Relaxed structures from a DFT study of Al on Hf's site next to N on O's site in HfO2 (P21/c); at a 3-fold site of O

They can include metastable forms, forms that only their symmetry keeps from distorting, and reference structures, such as a clean host or a free molecule. Many lattices were held, and may come from another functional. Learned potentials proposed many of the starting structures, and made any amorphous part.

A supercell with the defect (1 Al, 31 Hf, 1 N and 63 O atoms, charge +2), relaxed in r2SCAN:
96
Lattice="1.7293 0 -10.4475 9.3624 0 5.2101 -5.1136 -10.3633 0.0068" pbc="T T T"
O -1.117 -8.814 -9.488
Al -3.201 -10.303 -9.025
N -1.419 -9.86 -8.569
O -0.761 -6.072 -8.611
O 1.114 -8.992 -7.929
O 1.048 -3.826 -7.935
O 1.528 -1.284 -7.765
O 1.587 -6.477 -7.711
O -1.559 -9.269 -7.231
O 3.374 -4.304 -7.014
Hf 5.094 -5.403 -6.754
Hf -0.026 -5.396 -6.731
Hf 5.138 -0.13 -6.72
Hf 2.225 -7.97 -6.3
Hf 2.187 -2.775 -6.33
Hf 7.27 -2.83 -6.346
O 3.887 -1.615 -6.123
O -1.241 -6.858 -5.985
O 3.953 -6.929 -6.042
O 5.711 -3.932 -5.359
O 0.647 -9.098 -5.329
O 5.749 -9.145 -5.268
O 0.622 -3.916 -5.326
O 6.235 -1.247 -5.165
O 6.245 -6.469 -5.095
O 1.107 -6.435 -5.107
O 1.103 -1.249 -5.112
O -2.11 -8.759 -4.545
O 7.999 -3.473 -4.456
O 2.936 -3.43 -4.45
O 2.935 -8.617 -4.4
Hf 4.659 -2.37 -4.167
Hf 9.71 -2.434 -4.165
Hf -0.448 -7.563 -4.14
Hf 4.651 -7.543 -4.121
Hf -0.461 -2.399 -4.132
Hf -3.35 -10.152 -3.687
Hf 1.771 -10.15 -3.699
Hf 6.869 -4.988 -3.703
Hf 1.743 -4.933 -3.699
O 8.628 -0.835 -3.467
O 3.469 -6.017 -3.429
O 3.459 -0.913 -3.385
O -1.66 -6.139 -3.346
O 5.301 -9.064 -2.72
O 0.194 -9.028 -2.729
O 0.164 -3.859 -2.706
O 5.303 -3.837 -2.744
O 0.688 -6.508 -2.497
O 5.766 -6.515 -2.507
O 0.669 -1.344 -2.491
O 5.803 -1.333 -2.543
O 2.49 -9.517 -1.791
O -2.584 -9.444 -1.832
O 7.621 -4.317 -1.834
O 2.504 -4.244 -1.783
Hf 4.192 -5.392 -1.552
Hf -0.89 -5.429 -1.493
Hf 4.237 -0.198 -1.538
Hf 9.321 -0.213 -1.502
Hf 1.337 -7.983 -1.101
Hf 6.393 -7.943 -1.09
Hf 1.298 -2.762 -1.057
Hf 6.468 -2.804 -1.134
O 3.064 -6.91 -0.82
O 8.178 -1.755 -0.84
O -2.091 -6.946 -0.707
O 2.981 -1.592 -0.67
O -0.212 -9.104 -0.111
O 4.865 -9.089 -0.103
O -0.226 -3.922 -0.094
O 4.86 -3.922 -0.129
O 0.281 -6.416 0.114
O 5.371 -6.44 0.104
O 5.396 -1.269 0.058
O 0.126 -1.24 0.128
O 2.068 -8.619 0.825
O 7.176 -3.491 0.788
O 2.044 -3.319 0.898
Hf 3.896 -2.505 0.972
Hf 3.79 -7.557 1.097
Hf -1.217 -7.505 1.136
Hf 0.901 -10.135 1.492
Hf 6.05 -5.009 1.542
Hf 0.915 -4.928 1.547
O 2.648 -5.996 1.775
O 7.707 -0.885 1.774
O 4.426 -9.05 2.521
O 4.477 -3.887 2.481
O 4.674 -1.325 2.581
O 4.932 -6.57 2.742
O 1.611 -9.537 3.431
O 6.748 -4.353 3.434
Hf 8.44 -0.237 3.665
Hf 5.555 -8.022 4.158
O 7.248 -1.766 4.349

A supercell with the defect (1 Al, 31 Hf, 1 N and 63 O atoms, charge +2), relaxed in HSE06:
96
Lattice="1.7293 0 -10.4475 9.3624 0 5.2101 -5.1136 -10.3633 0.0068" pbc="T T T"
O -1.109 -8.822 -9.479
Al -3.195 -10.303 -9.022
N -1.424 -9.835 -8.552
O -0.769 -6.083 -8.594
O 1.126 -8.997 -7.935
O 1.058 -3.827 -7.942
O 1.517 -1.284 -7.759
O 1.574 -6.477 -7.703
O -1.547 -9.245 -7.247
O 3.383 -4.288 -7.031
Hf 5.088 -5.406 -6.754
Hf -0.032 -5.397 -6.73
Hf 5.129 -0.128 -6.722
Hf 2.229 -7.974 -6.3
Hf 2.189 -2.777 -6.33
Hf 7.274 -2.835 -6.346
O 3.875 -1.599 -6.111
O 3.939 -6.91 -6.022
O -1.254 -6.842 -5.966
O 5.72 -3.93 -5.369
O 0.655 -9.098 -5.337
O 5.759 -9.143 -5.272
O 0.632 -3.915 -5.334
O 6.221 -1.248 -5.165
O 6.234 -6.471 -5.089
O 1.094 -6.438 -5.099
O 1.091 -1.25 -5.106
O -2.106 -8.767 -4.554
O 8.012 -3.493 -4.479
O 2.945 -3.442 -4.466
O 2.946 -8.637 -4.42
Hf 4.654 -2.369 -4.169
Hf 9.705 -2.433 -4.167
Hf -0.453 -7.564 -4.139
Hf 4.647 -7.544 -4.121
Hf -0.466 -2.399 -4.134
Hf -3.346 -10.152 -3.686
Hf 1.774 -10.151 -3.7
Hf 6.873 -4.987 -3.704
Hf 1.745 -4.934 -3.701
O 3.457 -6.034 -3.413
O 3.451 -0.924 -3.372
O 8.613 -0.856 -3.449
O -1.667 -6.155 -3.328
O 5.314 -3.839 -2.756
O 5.303 -9.065 -2.722
O 0.203 -9.032 -2.736
O 0.175 -3.863 -2.715
O 0.678 -6.508 -2.488
O 5.754 -6.514 -2.5
O 0.658 -1.345 -2.484
O 5.793 -1.332 -2.541
O 7.633 -4.299 -1.854
O 2.5 -9.5 -1.811
O -2.579 -9.437 -1.84
O 2.512 -4.234 -1.802
Hf 4.185 -5.395 -1.555
Hf -0.892 -5.432 -1.491
Hf 4.232 -0.2 -1.538
Hf 9.317 -0.212 -1.504
Hf 1.34 -7.986 -1.101
Hf 6.393 -7.938 -1.085
Hf 1.306 -2.766 -1.06
Hf 6.473 -2.803 -1.138
O 3.053 -6.894 -0.801
O 8.167 -1.739 -0.823
O -2.098 -6.94 -0.692
O 2.98 -1.59 -0.662
O -0.201 -9.106 -0.118
O 4.874 -9.088 -0.108
O -0.216 -3.92 -0.102
O 4.87 -3.921 -0.142
O 0.268 -6.418 0.122
O 5.362 -6.444 0.112
O 5.39 -1.274 0.059
O 0.116 -1.243 0.134
O 2.08 -8.639 0.805
O 7.186 -3.509 0.767
O 2.059 -3.344 0.874
Hf 3.901 -2.515 0.963
Hf 3.786 -7.558 1.097
Hf -1.224 -7.505 1.14
Hf 0.905 -10.134 1.49
Hf 6.061 -5.012 1.542
Hf 0.917 -4.928 1.548
O 2.635 -6.018 1.795
O 7.693 -0.906 1.793
O 4.437 -9.054 2.515
O 4.492 -3.892 2.471
O 4.65 -1.327 2.579
O 4.922 -6.573 2.751
O 1.627 -9.517 3.409
O 6.761 -4.34 3.416
Hf 8.436 -0.24 3.665
Hf 5.558 -8.021 4.157
O 7.233 -1.748 4.368

A supercell with the defect (1 Al, 31 Hf, 1 N and 63 O atoms, charge +2), relaxed in PBEsol:
96
Lattice="1.7293 0 -10.4475 9.3624 0 5.2101 -5.1136 -10.3633 0.0068" pbc="T T T"
O -1.111 -8.815 -9.483
Al -3.203 -10.304 -9.025
N -1.419 -9.844 -8.559
O -0.762 -6.068 -8.612
O 1.112 -8.993 -7.928
O 1.049 -3.828 -7.933
O 1.526 -1.293 -7.763
O 1.588 -6.478 -7.711
O -1.553 -9.26 -7.229
O 3.377 -4.303 -7.015
Hf 5.097 -5.409 -6.753
Hf -0.024 -5.401 -6.731
Hf 5.14 -0.135 -6.719
Hf 2.223 -7.975 -6.3
Hf 2.186 -2.782 -6.329
Hf 7.267 -2.833 -6.347
O 3.886 -1.616 -6.119
O -1.244 -6.857 -5.984
O 3.949 -6.928 -6.039
O 5.712 -3.933 -5.356
O 0.648 -9.099 -5.325
O 5.746 -9.143 -5.272
O 0.623 -3.917 -5.325
O 6.237 -1.246 -5.166
O 6.244 -6.468 -5.098
O 1.106 -6.434 -5.108
O 1.102 -1.249 -5.113
O -2.11 -8.754 -4.543
O 7.999 -3.468 -4.457
O 2.936 -8.615 -4.401
O 2.938 -3.43 -4.449
Hf 4.661 -2.364 -4.168
Hf 9.711 -2.432 -4.166
Hf -0.446 -7.557 -4.14
Hf 4.652 -7.537 -4.121
Hf -0.458 -2.394 -4.133
Hf -3.352 -10.147 -3.687
Hf 1.77 -10.145 -3.7
Hf 6.866 -4.982 -3.704
Hf 1.74 -4.93 -3.699
O 8.636 -0.825 -3.471
O 3.467 -6.017 -3.428
O 3.46 -0.909 -3.387
O -1.662 -6.137 -3.345
O 5.302 -9.056 -2.711
O 0.195 -9.028 -2.727
O 0.164 -3.859 -2.703
O 5.304 -3.835 -2.742
O 0.686 -6.509 -2.499
O 5.766 -6.513 -2.509
O 0.668 -1.346 -2.496
O 5.804 -1.333 -2.546
O 2.49 -9.52 -1.792
O -2.584 -9.449 -1.829
O 7.623 -4.318 -1.835
O 2.505 -4.248 -1.786
Hf 4.192 -5.398 -1.552
Hf -0.89 -5.436 -1.492
Hf 4.239 -0.204 -1.539
Hf 9.323 -0.217 -1.501
Hf 1.333 -7.99 -1.102
Hf 6.387 -7.944 -1.087
Hf 1.296 -2.771 -1.061
Hf 6.466 -2.808 -1.135
O 3.062 -6.913 -0.818
O 8.177 -1.757 -0.841
O -2.093 -6.949 -0.707
O 2.982 -1.6 -0.678
O -0.213 -9.105 -0.111
O 4.865 -9.091 -0.1
O -0.228 -3.925 -0.093
O 4.863 -3.924 -0.127
O 0.282 -6.416 0.112
O 5.368 -6.438 0.102
O 5.394 -1.267 0.055
O 0.13 -1.246 0.12
O 2.069 -8.619 0.823
O 7.176 -3.488 0.787
O 2.047 -3.324 0.891
Hf 3.899 -2.505 0.969
Hf 3.79 -7.553 1.097
Hf -1.214 -7.501 1.137
Hf 0.898 -10.131 1.492
Hf 6.048 -5.003 1.542
Hf 0.913 -4.924 1.547
O 2.645 -5.999 1.779
O 7.704 -0.885 1.773
O 4.428 -9.05 2.521
O 4.475 -3.888 2.482
O 4.677 -1.329 2.58
O 4.932 -6.572 2.74
O 1.613 -9.537 3.427
O 6.748 -4.354 3.434
Hf 8.441 -0.243 3.663
Hf 5.551 -8.027 4.157
O 7.248 -1.768 4.35

A supercell with the defect (1 Al, 31 Hf, 1 N and 63 O atoms, charge +2), relaxed in RPBE:
96
Lattice="1.7293 0 -10.4475 9.3624 0 5.2101 -5.1136 -10.3633 0.0068" pbc="T T T"
O -1.121 -8.823 -9.489
Hf 0.355 -2.434 -9.373
Al -3.205 -10.306 -9.023
N -1.41 -9.883 -8.579
O -0.748 -6.052 -8.639
O 1.1 -8.988 -7.924
O 1.033 -3.825 -7.924
O 1.547 -1.292 -7.765
O 1.605 -6.479 -7.72
O -1.575 -9.302 -7.223
O 3.355 -4.339 -6.978
Hf 5.101 -5.403 -6.752
Hf -0.02 -5.396 -6.732
Hf 5.143 -0.135 -6.721
Hf 2.222 -7.969 -6.3
Hf 2.187 -2.777 -6.329
Hf 7.268 -2.823 -6.345
O 3.982 -6.971 -6.081
O 3.907 -1.643 -6.146
O -1.221 -6.886 -6.014
O 0.637 -9.102 -5.32
O 5.734 -9.145 -5.263
O 0.609 -3.921 -5.315
O 5.7 -3.937 -5.346
O 6.254 -1.244 -5.17
O 6.261 -6.467 -5.102
O 1.123 -6.43 -5.116
O 1.118 -1.247 -5.119
O -2.114 -8.749 -4.533
O 2.91 -8.575 -4.364
O 2.921 -3.406 -4.42
O 7.976 -3.429 -4.416
Hf 4.665 -2.371 -4.166
Hf -0.443 -7.56 -4.143
Hf 4.654 -7.541 -4.121
Hf -0.456 -2.398 -4.131
Hf -3.353 -10.15 -3.686
Hf 1.774 -10.148 -3.7
Hf 6.866 -4.985 -3.7
Hf 1.74 -4.932 -3.695
O 3.49 -5.983 -3.46
O 8.67 -0.784 -3.511
O -1.648 -6.113 -3.373
O 3.473 -0.896 -3.405
O 5.297 -9.056 -2.71
O 0.185 -9.024 -2.723
O 0.148 -3.854 -2.693
O 5.288 -3.832 -2.729
O 5.82 -1.336 -2.55
O 0.702 -6.509 -2.505
O 5.78 -6.516 -2.516
O 0.684 -1.346 -2.5
O 2.469 -9.554 -1.757
O -2.59 -9.456 -1.821
O 7.597 -4.352 -1.798
O 2.487 -4.266 -1.745
Hf -0.891 -5.429 -1.494
Hf 4.197 -5.391 -1.549
Hf 4.243 -0.198 -1.541
Hf 9.326 -0.214 -1.501
Hf 1.335 -7.983 -1.102
Hf 6.393 -7.946 -1.093
Hf 1.29 -2.757 -1.052
Hf 6.462 -2.805 -1.128
O 3.087 -6.946 -0.854
O 8.203 -1.791 -0.878
O -2.079 -6.964 -0.729
O 2.981 -1.596 -0.684
O -0.223 -9.105 -0.107
O 4.853 -9.093 -0.094
O -0.239 -3.928 -0.083
O 4.84 -3.922 -0.113
O 0.298 -6.412 0.104
O 5.386 -6.433 0.094
O 5.402 -1.262 0.054
O 0.145 -1.236 0.118
O 7.155 -3.456 0.823
O 2.043 -8.578 0.864
O 2.008 -3.261 0.951
Hf 3.879 -2.491 0.983
Hf 3.793 -7.554 1.095
Hf -1.211 -7.506 1.129
Hf 0.899 -10.135 1.494
Hf 6.038 -5.003 1.545
Hf 0.917 -4.925 1.548
O 2.678 -5.951 1.734
O 7.733 -0.845 1.737
O 4.412 -9.045 2.529
O 4.457 -3.875 2.495
O 4.694 -1.322 2.578
O 4.946 -6.572 2.731
O 1.579 -9.582 3.471
O 6.721 -4.383 3.47
Hf 8.442 -0.235 3.667
Hf 5.55 -8.026 4.158
O 7.279 -1.806 4.311
